Relaxed crystal structures

CsP3O8 (P1), relaxed in r2SCAN:
{"group": "P1", "cell": {"a": 4.784, "b": 8.31, "c": 6.236, "alpha": 80.71, "beta": 83.8, "gamma": 114.76}, "sites": [["Cs", "1a", 0.428, 0.686, 0.635], ["P", "1a", 0.5208, 0.25, 0.9417], ["P", "1a", 0.9172, 0.1491, 0.216], ["P", "1a", 1.0466, 0.874, 0.0751], ["O", "1a", 0.2503, 0.2903, 1.0583], ["O", "1a", 0.8203, 0.9783, 0.1114], ["O", "1a", 0.3506, 1.0529, 0.907], ["O", "1a", 0.6976, 0.2371, 0.1421], ["O", "1a", 0.7161, 0.39, 0.7458], ["O", "1a", 0.9162, 0.1246, 0.4514], ["O", "1a", 0.1347, 0.8324, 0.2885], ["O", "1a", 0.9076, 0.7434, -0.0605]]}

CsP3O8 (P1), relaxed in r2SCAN:
{"group": "P1", "cell": {"a": 4.75, "b": 5.361, "c": 8.322, "alpha": 77.98, "beta": 100.94, "gamma": 94.81}, "sites": [["Cs", "1a", 0.755, 0.636, 0.582], ["P", "1a", -0.0649, 0.0095, 0.0458], ["P", "1a", 0.4029, 0.6931, 1.0096], ["P", "1a", 0.2414, 0.2903, 0.2945], ["O", "1a", 0.2363, 0.8854, 0.0738], ["O", "1a", 0.7254, 0.7662, 0.086], ["O", "1a", -0.0356, 0.1303, 0.203], ["O", "1a", 0.358, 0.4262, 0.1177], ["O", "1a", 0.8484, 0.1724, 0.8835], ["O", "1a", 0.3428, 0.7047, 0.8303], ["O", "1a", 0.4562, 0.1105, 0.3911], ["O", "1a", 0.1297, 0.4873, 0.3613]]}

CsP3O8 (P1), relaxed in r2SCAN:
{"group": "P1", "cell": {"a": 4.888, "b": 8.601, "c": 5.304, "alpha": 84.67, "beta": 88.02, "gamma": 118.61}, "sites": [["Cs", "1a", 0.428, 0.686, 0.635], ["P", "1a", 0.592, 0.2921, 0.9306], ["P", "1a", 0.021, 0.2081, 0.2487], ["P", "1a", 0.1281, 0.9337, 0.1017], ["O", "1a", 0.3781, 0.3242, 0.1317], ["O", "1a", 0.9015, 0.0276, 0.1324], ["O", "1a", 0.3978, 0.0918, 0.8904], ["O", "1a", 0.8713, 0.3104, 0.092], ["O", "1a", 0.703, 0.4231, 0.7058], ["O", "1a", -0.0135, 0.2052, 0.5218], ["O", "1a", 0.2689, 0.9373, 0.3435], ["O", "1a", 0.9547, 0.7739, -0.0247]]}

CsH2P3O9 (P1), relaxed in r2SCAN:
{"group": "P1", "cell": {"a": 5.739, "b": 7.093, "c": 7.198, "alpha": 82.26, "beta": 78.92, "gamma": 63.3}, "sites": [["Cs", "1a", 0.335, 0.335, 0.335], ["P", "1a", 0.0077, 0.6897, 0.845], ["P", "1a", 0.8515, 0.1391, 0.7501], ["P", "1a", 1.0947, 0.9425, 0.0814], ["O", "1a", 0.0434, 0.1073, 0.8988], ["O", "1a", 0.5739, 0.2167, -0.1328], ["O", "1a", 0.1718, 0.7259, -0.0132], ["O", "1a", 0.3496, 0.919, 0.1386], ["O", "1a", -0.2345, 0.6817, 0.955], ["O", "1a", 0.9368, -0.1005, 0.7066], ["O", "1a", 0.1999, 0.5082, 0.7315], ["O", "1a", 0.8907, 0.2621, 0.578], ["O", "1a", 0.8664, 0.9996, 0.2302], ["H", "1a", 0.5295, 0.8277, 0.0563], ["H", "1a", 0.4195, 0.3404, 0.8071]]}
